Relaxed structures from a DFT study of Mn at the Σ9 (114)[1-10] symmetric tilt grain boundary in fcc Cu

They can include metastable forms and reference structures, such as a clean host or a free molecule. Learned potentials proposed many of the starting structures, and made any amorphous part.

A periodic cell (Cu215Mn, net moment 4.3 μB), relaxed in r2SCAN with the first 32 atoms held:
216
Lattice="10.1135 0 0 5.0567 10.727 0 0 0 22.9923" pbc="T T T"
Cu 5.689 7.987 0.037
Cu 8.217 7.987 0.037
Cu 10.745 7.987 0.037
Cu 13.273 7.987 0.037
Cu 3.16 4.641 0.603
Cu 5.689 4.641 0.603
Cu 8.217 4.641 0.603
Cu 10.745 4.641 0.603
Cu 0.632 0.581 1.017
Cu 3.16 0.581 1.017
Cu 5.689 0.581 1.017
Cu 8.217 0.581 1.017
Cu 4.425 6.601 1.585
Cu 6.953 6.601 1.585
Cu 9.481 6.601 1.585
Cu 12.009 6.601 1.585
Cu 0.632 1.237 21.408
Cu 3.16 1.237 21.408
Cu 5.689 1.237 21.408
Cu 8.217 1.237 21.408
Cu 4.425 5.945 21.976
Cu 6.953 5.945 21.976
Cu 9.481 5.945 21.976
Cu 12.009 5.945 21.976
Cu 6.953 10.004 22.389
Cu 9.481 10.004 22.389
Cu 12.009 10.004 22.389
Cu 14.538 10.004 22.389
Cu 1.896 2.623 22.955
Cu 4.425 2.623 22.955
Cu 6.953 2.623 22.955
Cu 9.481 2.623 22.955
Cu 4.424 9.21 2.012
Cu 6.953 9.21 2.011
Cu 9.482 9.21 2.012
Cu 12.01 9.21 2.013
Cu 3.163 2.746 2.144
Cu 5.691 2.746 2.145
Cu 8.218 2.746 2.145
Cu 10.746 2.746 2.144
Cu 3.162 5.033 3.023
Cu 5.692 5.032 3.023
Cu 8.216 5.032 3.023
Cu 10.745 5.033 3.023
Cu 1.897 0.836 3.158
Cu 4.426 0.835 3.159
Cu 6.954 0.835 3.16
Cu 9.482 0.835 3.159
Cu 5.689 7.466 3.573
Cu 8.216 7.466 3.573
Cu 10.745 7.465 3.576
Cu 13.273 7.465 3.576
Cu 1.898 3.263 4.219
Cu 4.428 3.261 4.222
Cu 6.955 3.263 4.226
Cu 9.481 3.261 4.222
Cu 5.692 9.76 4.299
Cu 8.219 9.76 4.299
Cu 10.748 9.76 4.303
Cu 13.276 9.76 4.303
Cu 4.432 5.729 5.035
Cu 6.956 5.73 5.042
Cu 9.48 5.729 5.035
Cu 12.013 5.729 5.038
Cu 3.163 1.411 5.244
Cu 5.692 1.41 5.249
Cu 8.22 1.41 5.249
Cu 10.75 1.41 5.245
Cu 4.433 8.043 5.738
Cu 6.957 8.04 5.739
Cu 9.482 8.043 5.738
Cu 12.014 8.043 5.743
Cu 3.166 3.949 6.243
Cu 10.749 3.949 6.244
Cu 5.691 3.955 6.253
Cu 8.223 3.955 6.253
Cu 6.957 10.351 6.442
Cu 9.482 10.358 6.441
Cu 12.014 10.358 6.446
Cu 14.546 10.358 6.441
Cu 3.173 6.32 7.172
Cu 5.697 6.324 7.186
Cu 8.22 6.324 7.187
Cu 10.744 6.32 7.172
Cu 1.902 2.089 7.27
Cu 4.429 2.1 7.274
Cu 6.959 2.104 7.275
Cu 9.489 2.1 7.274
Cu 5.701 8.617 7.908
Cu 8.221 8.616 7.908
Cu 10.743 8.63 7.897
Cu 13.291 8.63 7.897
Cu 4.425 4.527 8.348
Cu 6.96 4.526 8.346
Cu 9.494 4.527 8.348
Cu 12.016 4.491 8.331
Cu 0.638 0.315 8.463
Cu 3.167 0.315 8.463
Cu 5.693 0.328 8.463
Cu 8.225 0.329 8.464
Cu 3.167 2.592 9.357
Cu 5.693 2.61 9.357
Cu 8.223 2.61 9.357
Cu 10.75 2.592 9.357
Cu 4.474 6.873 9.49
Cu 6.961 6.873 9.493
Cu 9.447 6.874 9.49
Mn 12.017 6.871 9.499
Cu 6.961 9.474 9.904
Cu 9.494 9.472 9.903
Cu 12.017 9.504 9.91
Cu 14.541 9.472 9.903
Cu 3.175 4.735 10.507
Cu 10.75 4.734 10.508
Cu 5.7 4.765 10.495
Cu 8.223 4.765 10.495
Cu 0.637 0.696 10.888
Cu 3.167 0.696 10.889
Cu 5.691 0.709 10.892
Cu 8.226 0.709 10.892
Cu 6.959 2.719 11.544
Cu 5.698 8.121 11.478
Cu 8.223 8.122 11.478
Cu 10.751 8.143 11.502
Cu 13.284 8.143 11.502
Cu 1.902 2.704 11.55
Cu 4.431 2.71 11.55
Cu 9.487 2.709 11.55
Cu 4.426 6.099 12.089
Cu 6.962 6.096 12.097
Cu 9.498 6.099 12.089
Cu 12.019 6.092 12.112
Cu 6.957 10.153 12.529
Cu 9.483 10.16 12.535
Cu 12.014 10.166 12.535
Cu 14.545 10.161 12.535
Cu 3.166 4.122 13.081
Cu 5.693 4.13 13.073
Cu 8.225 4.13 13.073
Cu 10.753 4.122 13.081
Cu 3.165 1.516 13.527
Cu 5.694 1.519 13.526
Cu 8.221 1.519 13.526
Cu 10.751 1.516 13.527
Cu 4.438 7.984 13.659
Cu 6.96 7.982 13.654
Cu 9.482 7.984 13.659
Cu 12.017 7.985 13.663
Cu 4.43 5.693 14.519
Cu 6.96 5.692 14.52
Cu 9.489 5.692 14.519
Cu 12.016 5.69 14.532
Cu 5.696 9.894 14.67
Cu 8.22 9.894 14.67
Cu 10.749 9.894 14.669
Cu 13.28 9.894 14.669
Cu 1.902 3.262 15.079
Cu 4.432 3.263 15.075
Cu 6.959 3.263 15.072
Cu 9.486 3.262 15.075
Cu 5.696 7.462 15.73
Cu 8.221 7.462 15.73
Cu 10.749 7.462 15.73
Cu 13.281 7.462 15.73
Cu 1.9 0.969 15.812
Cu 4.428 0.969 15.811
Cu 6.956 0.969 15.811
Cu 9.485 0.969 15.811
Cu 3.168 4.992 16.543
Cu 5.694 4.994 16.54
Cu 8.222 4.994 16.54
Cu 10.748 4.992 16.543
Cu 4.428 9.318 16.752
Cu 6.956 9.318 16.753
Cu 9.484 9.318 16.752
Cu 12.012 9.318 16.751
Cu 3.164 2.683 17.248
Cu 5.692 2.684 17.247
Cu 8.22 2.684 17.247
Cu 10.748 2.683 17.248
Cu 12.012 6.768 17.75
Cu 4.428 6.769 17.751
Cu 6.956 6.768 17.752
Cu 9.484 6.769 17.751
Cu 0.633 0.371 17.953
Cu 3.161 0.371 17.953
Cu 5.689 0.372 17.952
Cu 8.218 0.372 17.951
Cu 4.428 4.397 18.689
Cu 6.955 4.398 18.687
Cu 9.483 4.397 18.689
Cu 12.012 4.397 18.688
Cu 5.689 8.623 18.773
Cu 8.217 8.623 18.773
Cu 10.745 8.623 18.772
Cu 13.273 8.623 18.772
Cu 1.896 2.104 19.418
Cu 4.425 2.104 19.417
Cu 6.953 2.104 19.417
Cu 9.481 2.104 19.417
Cu 3.161 6.196 19.836
Cu 5.689 6.196 19.837
Cu 8.218 6.196 19.837
Cu 10.746 6.196 19.836
Cu 6.952 10.397 19.967
Cu 9.481 10.398 19.967
Cu 12.009 10.398 19.966
Cu 14.537 10.397 19.967
Cu 4.423 8.109 20.849
Cu 6.952 8.109 20.848
Cu 9.48 8.109 20.848
Cu 12.008 8.11 20.848
Cu 3.162 3.848 20.98
Cu 5.69 3.847 20.98
Cu 8.218 3.847 20.98
Cu 10.746 3.848 20.98

A periodic cell (Cu215Mn, net moment 4.2 μB), relaxed in r2SCAN with the first 32 atoms held:
216
Lattice="10.1135 0 0 5.0567 10.727 0 0 0 22.9923" pbc="T T T"
Cu 5.689 7.987 0.037
Cu 8.217 7.987 0.037
Cu 10.745 7.987 0.037
Cu 13.273 7.987 0.037
Cu 3.16 4.641 0.603
Cu 5.689 4.641 0.603
Cu 8.217 4.641 0.603
Cu 10.745 4.641 0.603
Cu 0.632 0.581 1.017
Cu 3.16 0.581 1.017
Cu 5.689 0.581 1.017
Cu 8.217 0.581 1.017
Cu 4.425 6.601 1.585
Cu 6.953 6.601 1.585
Cu 9.481 6.601 1.585
Cu 12.009 6.601 1.585
Cu 0.632 1.237 21.408
Cu 3.16 1.237 21.408
Cu 5.689 1.237 21.408
Cu 8.217 1.237 21.408
Cu 4.425 5.945 21.976
Cu 6.953 5.945 21.976
Cu 9.481 5.945 21.976
Cu 12.009 5.945 21.976
Cu 6.953 10.004 22.389
Cu 9.481 10.004 22.389
Cu 12.009 10.004 22.389
Cu 14.538 10.004 22.389
Cu 1.896 2.623 22.955
Cu 4.425 2.623 22.955
Cu 6.953 2.623 22.955
Cu 9.481 2.623 22.955
Cu 4.425 9.212 2.012
Cu 6.952 9.212 2.012
Cu 9.482 9.212 2.015
Cu 12.009 9.212 2.014
Cu 3.164 2.746 2.144
Cu 5.69 2.747 2.146
Cu 8.217 2.747 2.144
Cu 10.747 2.745 2.142
Cu 3.165 5.034 3.024
Cu 5.691 5.036 3.028
Cu 8.216 5.034 3.025
Cu 10.747 5.034 3.02
Cu 1.897 0.836 3.158
Cu 4.426 0.836 3.161
Cu 6.953 0.836 3.161
Cu 9.482 0.836 3.158
Cu 5.689 7.467 3.578
Cu 8.212 7.468 3.569
Cu 10.745 7.467 3.572
Cu 13.279 7.468 3.569
Cu 1.898 3.263 4.216
Cu 4.427 3.265 4.226
Cu 6.954 3.264 4.226
Cu 9.483 3.263 4.216
Cu 5.691 9.761 4.303
Cu 8.216 9.763 4.303
Cu 10.748 9.761 4.309
Cu 13.279 9.762 4.303
Cu 4.427 5.737 5.047
Cu 6.958 5.737 5.047
Cu 9.484 5.725 5.034
Cu 12.014 5.725 5.034
Cu 3.16 1.416 5.245
Cu 5.692 1.413 5.25
Cu 8.224 1.415 5.245
Cu 10.749 1.408 5.246
Cu 4.432 8.048 5.748
Cu 6.952 8.049 5.748
Cu 9.473 8.039 5.729
Cu 12.025 8.039 5.729
Cu 10.75 3.927 6.239
Cu 3.162 3.955 6.248
Cu 8.224 3.955 6.249
Cu 5.693 3.96 6.25
Cu 9.478 10.365 6.447
Cu 12.022 10.365 6.447
Cu 6.954 10.36 6.453
Cu 14.545 10.36 6.453
Cu 3.156 6.334 7.194
Cu 5.694 6.334 7.192
Cu 8.233 6.334 7.194
Cu 10.752 6.271 7.16
Cu 1.905 2.092 7.279
Cu 4.43 2.105 7.274
Cu 6.959 2.105 7.274
Cu 9.485 2.092 7.278
Cu 5.696 8.623 7.928
Cu 8.189 8.625 7.93
Mn 10.753 8.594 7.942
Cu 13.317 8.625 7.931
Cu 4.429 4.532 8.337
Cu 6.962 4.532 8.337
Cu 9.487 4.511 8.34
Cu 12.018 4.511 8.341
Cu 0.639 0.321 8.479
Cu 3.171 0.323 8.478
Cu 8.22 0.323 8.479
Cu 5.695 0.351 8.488
Cu 3.17 2.611 9.356
Cu 5.694 2.632 9.359
Cu 8.219 2.611 9.356
Cu 10.751 2.605 9.356
Cu 9.476 6.849 9.505
Cu 12.031 6.849 9.505
Cu 4.436 6.876 9.49
Cu 6.956 6.875 9.49
Cu 6.957 9.489 9.932
Cu 14.551 9.488 9.932
Cu 9.474 9.505 9.952
Cu 12.034 9.505 9.952
Cu 3.174 4.771 10.488
Cu 5.697 4.79 10.483
Cu 8.22 4.771 10.488
Cu 10.754 4.772 10.484
Cu 0.637 0.723 10.907
Cu 3.16 0.73 10.91
Cu 5.695 0.731 10.909
Cu 8.229 0.731 10.91
Cu 1.901 2.744 11.538
Cu 4.431 2.742 11.542
Cu 6.958 2.742 11.541
Cu 9.489 2.745 11.537
Cu 5.696 8.09 11.472
Cu 8.222 8.088 11.47
Cu 10.753 8.087 11.457
Cu 13.284 8.088 11.47
Cu 4.431 6.074 12.111
Cu 6.963 6.074 12.111
Cu 9.49 6.072 12.109
Cu 12.017 6.072 12.109
Cu 6.958 10.135 12.518
Cu 9.485 10.141 12.524
Cu 12.014 10.141 12.523
Cu 14.54 10.135 12.518
Cu 3.166 4.118 13.094
Cu 5.695 4.12 13.092
Cu 8.224 4.118 13.093
Cu 10.752 4.119 13.094
Cu 3.164 1.512 13.517
Cu 5.693 1.511 13.518
Cu 8.222 1.511 13.516
Cu 10.75 1.51 13.514
Cu 9.491 7.974 13.646
Cu 12.015 7.974 13.646
Cu 4.432 7.973 13.651
Cu 6.96 7.973 13.651
Cu 4.431 5.687 14.533
Cu 6.96 5.687 14.533
Cu 9.488 5.688 14.532
Cu 12.016 5.688 14.532
Cu 5.694 9.888 14.659
Cu 8.222 9.887 14.662
Cu 10.75 9.886 14.663
Cu 13.279 9.887 14.662
Cu 1.902 3.255 15.082
Cu 4.431 3.254 15.082
Cu 6.959 3.255 15.082
Cu 9.488 3.255 15.082
Cu 5.695 7.462 15.728
Cu 8.224 7.463 15.726
Cu 10.751 7.463 15.726
Cu 13.279 7.463 15.726
Cu 1.899 0.961 15.806
Cu 4.428 0.961 15.807
Cu 6.956 0.961 15.807
Cu 9.485 0.961 15.806
Cu 3.166 4.989 16.547
Cu 5.694 4.988 16.548
Cu 8.223 4.989 16.547
Cu 10.751 4.989 16.547
Cu 4.428 9.316 16.748
Cu 6.955 9.316 16.749
Cu 9.484 9.316 16.75
Cu 12.012 9.316 16.75
Cu 3.164 2.678 17.25
Cu 5.692 2.678 17.25
Cu 8.22 2.678 17.25
Cu 10.749 2.678 17.249
Cu 4.427 6.768 17.748
Cu 6.957 6.768 17.748
Cu 9.484 6.768 17.749
Cu 12.013 6.768 17.748
Cu 0.632 0.368 17.951
Cu 3.161 0.368 17.952
Cu 5.689 0.368 17.952
Cu 8.217 0.368 17.951
Cu 4.427 4.395 18.691
Cu 6.955 4.395 18.691
Cu 9.484 4.395 18.691
Cu 12.012 4.395 18.69
Cu 5.689 8.622 18.771
Cu 8.217 8.622 18.771
Cu 10.745 8.622 18.771
Cu 13.274 8.622 18.771
Cu 1.896 2.102 19.418
Cu 4.425 2.102 19.418
Cu 6.953 2.102 19.418
Cu 9.481 2.102 19.418
Cu 3.161 6.196 19.836
Cu 5.689 6.196 19.835
Cu 8.218 6.196 19.836
Cu 10.746 6.196 19.836
Cu 6.951 10.396 19.967
Cu 9.48 10.397 19.967
Cu 12.009 10.396 19.967
Cu 14.537 10.396 19.967
Cu 4.423 8.109 20.848
Cu 6.952 8.109 20.848
Cu 9.48 8.109 20.848
Cu 12.009 8.109 20.848
Cu 3.162 3.847 20.981
Cu 5.69 3.847 20.981
Cu 8.218 3.847 20.981
Cu 10.747 3.847 20.98

A periodic cell (Cu215Mn, net moment 4.3 μB), relaxed in r2SCAN with the first 32 atoms held:
216
Lattice="10.1135 0 0 5.0567 10.727 0 0 0 22.9923" pbc="T T T"
Cu 5.689 7.987 0.037
Cu 8.217 7.987 0.037
Cu 10.745 7.987 0.037
Cu 13.273 7.987 0.037
Cu 3.16 4.641 0.603
Cu 5.689 4.641 0.603
Cu 8.217 4.641 0.603
Cu 10.745 4.641 0.603
Cu 0.632 0.581 1.017
Cu 3.16 0.581 1.017
Cu 5.689 0.581 1.017
Cu 8.217 0.581 1.017
Cu 4.425 6.601 1.585
Cu 6.953 6.601 1.585
Cu 9.481 6.601 1.585
Cu 12.009 6.601 1.585
Cu 0.632 1.237 21.408
Cu 3.16 1.237 21.408
Cu 5.689 1.237 21.408
Cu 8.217 1.237 21.408
Cu 4.425 5.945 21.976
Cu 6.953 5.945 21.976
Cu 9.481 5.945 21.976
Cu 12.009 5.945 21.976
Cu 6.953 10.004 22.389
Cu 9.481 10.004 22.389
Cu 12.009 10.004 22.389
Cu 14.538 10.004 22.389
Cu 1.896 2.623 22.955
Cu 4.425 2.623 22.955
Cu 6.953 2.623 22.955
Cu 9.481 2.623 22.955
Cu 4.425 9.21 2.012
Cu 6.954 9.21 2.012
Cu 9.482 9.21 2.013
Cu 12.01 9.21 2.013
Cu 3.162 2.746 2.143
Cu 5.691 2.745 2.14
Cu 8.219 2.746 2.143
Cu 10.747 2.746 2.143
Cu 3.161 5.034 3.025
Cu 5.69 5.034 3.024
Cu 8.22 5.034 3.026
Cu 10.747 5.034 3.026
Cu 1.898 0.834 3.158
Cu 4.426 0.835 3.159
Cu 6.954 0.834 3.158
Cu 9.482 0.833 3.157
Cu 5.689 7.466 3.574
Cu 8.218 7.466 3.576
Cu 10.745 7.466 3.577
Cu 13.273 7.466 3.575
Cu 1.898 3.26 4.218
Cu 4.428 3.259 4.215
Cu 6.952 3.259 4.215
Cu 9.482 3.26 4.218
Cu 5.692 9.759 4.301
Cu 8.221 9.759 4.303
Cu 10.748 9.76 4.304
Cu 13.275 9.759 4.303
Cu 4.428 5.734 5.039
Cu 6.956 5.734 5.039
Cu 9.485 5.733 5.045
Cu 12.012 5.733 5.045
Cu 3.166 1.408 5.245
Cu 5.692 1.409 5.249
Cu 8.218 1.408 5.245
Cu 10.749 1.408 5.242
Cu 4.429 8.044 5.742
Cu 6.957 8.044 5.741
Cu 9.486 8.044 5.746
Cu 12.013 8.044 5.746
Cu 3.171 3.949 6.232
Cu 8.215 3.949 6.232
Cu 10.75 3.949 6.238
Cu 5.693 3.951 6.24
Cu 6.958 10.356 6.443
Cu 9.487 10.357 6.449
Cu 12.014 10.357 6.449
Cu 14.542 10.355 6.443
Cu 3.171 6.329 7.183
Cu 5.694 6.324 7.181
Cu 8.218 6.329 7.183
Cu 10.751 6.327 7.198
Cu 1.904 2.096 7.266
Cu 4.43 2.102 7.276
Cu 6.96 2.103 7.276
Cu 9.486 2.096 7.266
Cu 5.697 8.613 7.91
Cu 8.222 8.628 7.907
Cu 10.754 8.626 7.912
Cu 13.285 8.627 7.907
Cu 4.435 4.524 8.33
Cu 6.956 4.524 8.33
Cu 9.475 4.516 8.312
Cu 12.03 4.516 8.312
Cu 0.639 0.309 8.454
Cu 3.167 0.328 8.467
Cu 5.696 0.328 8.468
Cu 8.223 0.329 8.467
Cu 10.751 2.583 9.341
Cu 3.158 2.618 9.36
Cu 5.694 2.612 9.355
Cu 8.23 2.618 9.36
Cu 4.44 6.881 9.481
Cu 6.953 6.881 9.481
Cu 9.47 6.899 9.466
Cu 12.036 6.899 9.466
Cu 6.963 9.48 9.903
Cu 9.492 9.483 9.909
Cu 12.015 9.483 9.909
Cu 14.543 9.48 9.903
Cu 3.196 4.789 10.481
Cu 5.697 4.773 10.481
Cu 8.197 4.789 10.48
Mn 10.753 4.792 10.498
Cu 0.638 0.697 10.883
Cu 3.172 0.706 10.889
Cu 5.694 0.714 10.892
Cu 8.217 0.706 10.889
Cu 4.431 2.726 11.54
Cu 6.959 2.726 11.54
Cu 5.696 8.122 11.47
Cu 8.221 8.115 11.469
Cu 10.753 8.079 11.457
Cu 13.284 8.114 11.468
Cu 1.903 2.699 11.558
Cu 9.487 2.699 11.558
Cu 4.447 6.094 12.1
Cu 6.947 6.095 12.1
Cu 9.45 6.102 12.141
Cu 12.056 6.101 12.141
Cu 9.489 10.144 12.517
Cu 12.01 10.144 12.517
Cu 6.959 10.153 12.523
Cu 14.54 10.153 12.523
Cu 3.165 4.122 13.079
Cu 5.695 4.124 13.079
Cu 8.225 4.122 13.079
Cu 10.752 4.123 13.1
Cu 3.17 1.511 13.524
Cu 5.693 1.518 13.517
Cu 8.216 1.511 13.524
Cu 10.75 1.511 13.531
Cu 4.428 7.983 13.649
Cu 6.963 7.984 13.649
Cu 9.493 7.994 13.661
Cu 12.012 7.993 13.661
Cu 4.429 5.692 14.523
Cu 6.962 5.692 14.523
Cu 9.489 5.692 14.543
Cu 12.015 5.692 14.543
Cu 5.693 9.891 14.663
Cu 8.222 9.897 14.664
Cu 10.75 9.905 14.664
Cu 13.279 9.897 14.664
Cu 1.905 3.258 15.084
Cu 4.431 3.262 15.075
Cu 6.959 3.262 15.075
Cu 9.484 3.258 15.084
Cu 5.695 7.465 15.725
Cu 8.222 7.466 15.728
Cu 10.751 7.469 15.735
Cu 13.28 7.466 15.728
Cu 1.899 0.965 15.812
Cu 4.427 0.971 15.812
Cu 6.957 0.971 15.812
Cu 9.485 0.965 15.812
Cu 3.169 4.992 16.547
Cu 5.694 4.995 16.54
Cu 8.219 4.992 16.547
Cu 10.75 4.988 16.552
Cu 4.428 9.318 16.749
Cu 6.955 9.319 16.749
Cu 9.483 9.323 16.749
Cu 12.013 9.323 16.749
Cu 5.691 2.686 17.248
Cu 3.164 2.682 17.251
Cu 8.219 2.682 17.251
Cu 10.748 2.679 17.252
Cu 4.428 6.771 17.749
Cu 6.955 6.771 17.749
Cu 9.483 6.769 17.75
Cu 12.013 6.769 17.75
Cu 0.632 0.369 17.954
Cu 3.16 0.372 17.954
Cu 5.689 0.374 17.953
Cu 8.218 0.372 17.954
Cu 4.428 4.398 18.689
Cu 6.954 4.398 18.689
Cu 9.483 4.396 18.692
Cu 12.013 4.396 18.692
Cu 5.689 8.624 18.772
Cu 8.217 8.624 18.77
Cu 10.745 8.624 18.769
Cu 13.273 8.624 18.77
Cu 1.896 2.103 19.419
Cu 4.425 2.105 19.419
Cu 6.952 2.105 19.419
Cu 9.481 2.103 19.419
Cu 3.161 6.197 19.836
Cu 5.689 6.198 19.836
Cu 8.217 6.197 19.836
Cu 10.746 6.197 19.836
Cu 6.952 10.397 19.968
Cu 9.48 10.398 19.967
Cu 12.008 10.397 19.967
Cu 14.537 10.397 19.968
Cu 4.423 8.109 20.848
Cu 6.952 8.109 20.848
Cu 9.48 8.109 20.847
Cu 12.008 8.109 20.847
Cu 3.162 3.848 20.981
Cu 5.69 3.848 20.982
Cu 8.218 3.848 20.981
Cu 10.746 3.848 20.982

A periodic cell (Cu215Mn, net moment 4.2 μB), relaxed in r2SCAN with the first 32 atoms held:
216
Lattice="10.1135 0 0 5.0567 10.727 0 0 0 22.9923" pbc="T T T"
Cu 5.689 7.987 0.037
Cu 8.217 7.987 0.037
Cu 10.745 7.987 0.037
Cu 13.273 7.987 0.037
Cu 3.16 4.641 0.603
Cu 5.689 4.641 0.603
Cu 8.217 4.641 0.603
Cu 10.745 4.641 0.603
Cu 0.632 0.581 1.017
Cu 3.16 0.581 1.017
Cu 5.689 0.581 1.017
Cu 8.217 0.581 1.017
Cu 4.425 6.601 1.585
Cu 6.953 6.601 1.585
Cu 9.481 6.601 1.585
Cu 12.009 6.601 1.585
Cu 0.632 1.237 21.408
Cu 3.16 1.237 21.408
Cu 5.689 1.237 21.408
Cu 8.217 1.237 21.408
Cu 4.425 5.945 21.976
Cu 6.953 5.945 21.976
Cu 9.481 5.945 21.976
Cu 12.009 5.945 21.976
Cu 6.953 10.004 22.389
Cu 9.481 10.004 22.389
Cu 12.009 10.004 22.389
Cu 14.538 10.004 22.389
Cu 1.896 2.623 22.955
Cu 4.425 2.623 22.955
Cu 6.953 2.623 22.955
Cu 9.481 2.623 22.955
Cu 4.425 9.211 2.013
Cu 6.954 9.212 2.012
Cu 9.482 9.211 2.013
Cu 12.01 9.211 2.013
Cu 3.163 2.747 2.142
Cu 5.693 2.745 2.14
Cu 8.216 2.745 2.14
Cu 10.746 2.747 2.142
Cu 3.16 5.035 3.028
Cu 5.69 5.035 3.022
Cu 8.218 5.034 3.022
Cu 10.748 5.034 3.028
Cu 1.897 0.839 3.157
Cu 4.427 0.835 3.159
Cu 6.954 0.836 3.161
Cu 9.482 0.836 3.159
Cu 5.689 7.47 3.573
Cu 8.217 7.47 3.572
Cu 10.746 7.468 3.576
Cu 13.273 7.468 3.576
Cu 1.898 3.256 4.215
Cu 4.433 3.256 4.209
Cu 6.955 3.261 4.219
Cu 9.476 3.256 4.209
Cu 5.693 9.764 4.301
Cu 8.217 9.764 4.301
Cu 10.748 9.764 4.306
Cu 13.276 9.763 4.305
Cu 4.434 5.738 5.036
Cu 6.957 5.732 5.036
Cu 9.479 5.738 5.036
Cu 12.013 5.735 5.049
Cu 3.165 1.408 5.248
Cu 10.748 1.408 5.248
Cu 5.692 1.411 5.251
Cu 8.22 1.412 5.251
Cu 6.957 8.041 5.742
Cu 4.436 8.054 5.737
Cu 9.478 8.054 5.737
Cu 12.014 8.053 5.743
Cu 3.179 3.948 6.222
Cu 10.736 3.948 6.222
Cu 5.697 3.953 6.242
Cu 8.218 3.953 6.242
Cu 6.957 10.35 6.448
Cu 9.486 10.358 6.452
Cu 12.014 10.362 6.453
Cu 14.542 10.358 6.452
Cu 5.701 6.326 7.184
Cu 8.216 6.326 7.184
Cu 10.73 6.35 7.172
Cu 3.187 6.35 7.172
Cu 1.903 2.09 7.276
Cu 4.429 2.102 7.278
Cu 6.959 2.103 7.278
Cu 9.488 2.102 7.278
Cu 5.695 8.614 7.916
Cu 8.227 8.614 7.916
Cu 10.755 8.629 7.917
Cu 13.28 8.629 7.918
Cu 4.453 4.523 8.342
Cu 6.96 4.523 8.341
Cu 9.466 4.523 8.341
Mn 12.016 4.53 8.351
Cu 0.64 0.314 8.471
Cu 3.165 0.314 8.471
Cu 5.694 0.327 8.473
Cu 8.225 0.327 8.473
Cu 3.19 2.584 9.373
Cu 5.702 2.608 9.364
Cu 8.215 2.608 9.364
Cu 10.727 2.584 9.373
Cu 4.426 6.866 9.49
Cu 6.961 6.87 9.488
Cu 9.495 6.866 9.489
Cu 12.017 6.905 9.506
Cu 6.96 9.471 9.908
Cu 9.49 9.477 9.912
Cu 12.017 9.488 9.918
Cu 14.545 9.477 9.912
Cu 3.188 4.755 10.524
Cu 5.702 4.769 10.495
Cu 8.221 4.769 10.495
Cu 10.734 4.755 10.523
Cu 0.641 0.694 10.904
Cu 3.163 0.694 10.904
Cu 5.692 0.708 10.898
Cu 8.225 0.708 10.899
Cu 1.902 2.718 11.544
Cu 5.696 8.105 11.469
Cu 8.225 8.106 11.469
Cu 10.751 8.111 11.476
Cu 13.283 8.111 11.476
Cu 4.433 2.713 11.557
Cu 6.959 2.719 11.552
Cu 9.485 2.713 11.556
Cu 4.44 6.092 12.112
Cu 6.961 6.087 12.103
Cu 9.482 6.092 12.112
Cu 12.018 6.088 12.101
Cu 6.957 10.138 12.53
Cu 9.487 10.144 12.53
Cu 12.014 10.146 12.526
Cu 14.541 10.144 12.53
Cu 3.166 4.12 13.089
Cu 5.694 4.124 13.084
Cu 8.224 4.123 13.084
Cu 10.752 4.12 13.089
Cu 3.164 1.509 13.524
Cu 5.694 1.509 13.526
Cu 8.221 1.509 13.525
Cu 10.751 1.509 13.524
Cu 4.432 7.98 13.655
Cu 6.96 7.975 13.652
Cu 9.488 7.98 13.655
Cu 12.016 7.978 13.653
Cu 4.43 5.689 14.529
Cu 6.96 5.688 14.528
Cu 9.489 5.689 14.529
Cu 12.016 5.689 14.527
Cu 5.694 9.888 14.668
Cu 8.222 9.888 14.668
Cu 10.751 9.889 14.668
Cu 13.278 9.889 14.668
Cu 1.902 3.257 15.081
Cu 4.431 3.256 15.08
Cu 6.959 3.257 15.077
Cu 9.486 3.256 15.08
Cu 5.694 7.461 15.729
Cu 8.223 7.462 15.729
Cu 10.751 7.462 15.729
Cu 13.279 7.462 15.729
Cu 1.899 0.963 15.811
Cu 4.427 0.963 15.811
Cu 6.956 0.964 15.812
Cu 9.485 0.963 15.811
Cu 3.165 4.99 16.544
Cu 5.694 4.989 16.544
Cu 8.223 4.989 16.544
Cu 10.751 4.99 16.544
Cu 4.427 9.316 16.752
Cu 6.956 9.315 16.753
Cu 9.484 9.316 16.753
Cu 12.012 9.316 16.752
Cu 3.163 2.68 17.25
Cu 5.692 2.68 17.25
Cu 8.22 2.68 17.249
Cu 10.748 2.68 17.25
Cu 6.956 6.767 17.749
Cu 12.012 6.768 17.75
Cu 4.427 6.767 17.75
Cu 9.484 6.767 17.75
Cu 0.632 0.369 17.953
Cu 3.161 0.369 17.953
Cu 5.689 0.369 17.953
Cu 8.217 0.369 17.953
Cu 4.426 4.396 18.689
Cu 6.955 4.396 18.689
Cu 9.484 4.395 18.69
Cu 12.012 4.396 18.689
Cu 5.689 8.621 18.773
Cu 8.217 8.621 18.773
Cu 10.745 8.621 18.773
Cu 13.274 8.621 18.773
Cu 1.896 2.103 19.418
Cu 4.425 2.102 19.418
Cu 6.953 2.103 19.419
Cu 9.481 2.102 19.418
Cu 3.161 6.196 19.836
Cu 5.689 6.196 19.836
Cu 8.217 6.195 19.836
Cu 10.746 6.196 19.836
Cu 6.952 10.396 19.968
Cu 9.48 10.396 19.968
Cu 12.008 10.396 19.968
Cu 14.537 10.396 19.968
Cu 4.423 8.108 20.849
Cu 6.952 8.109 20.848
Cu 9.48 8.108 20.849
Cu 12.008 8.108 20.849
Cu 3.162 3.847 20.981
Cu 5.69 3.847 20.98
Cu 8.218 3.847 20.98
Cu 10.747 3.847 20.981
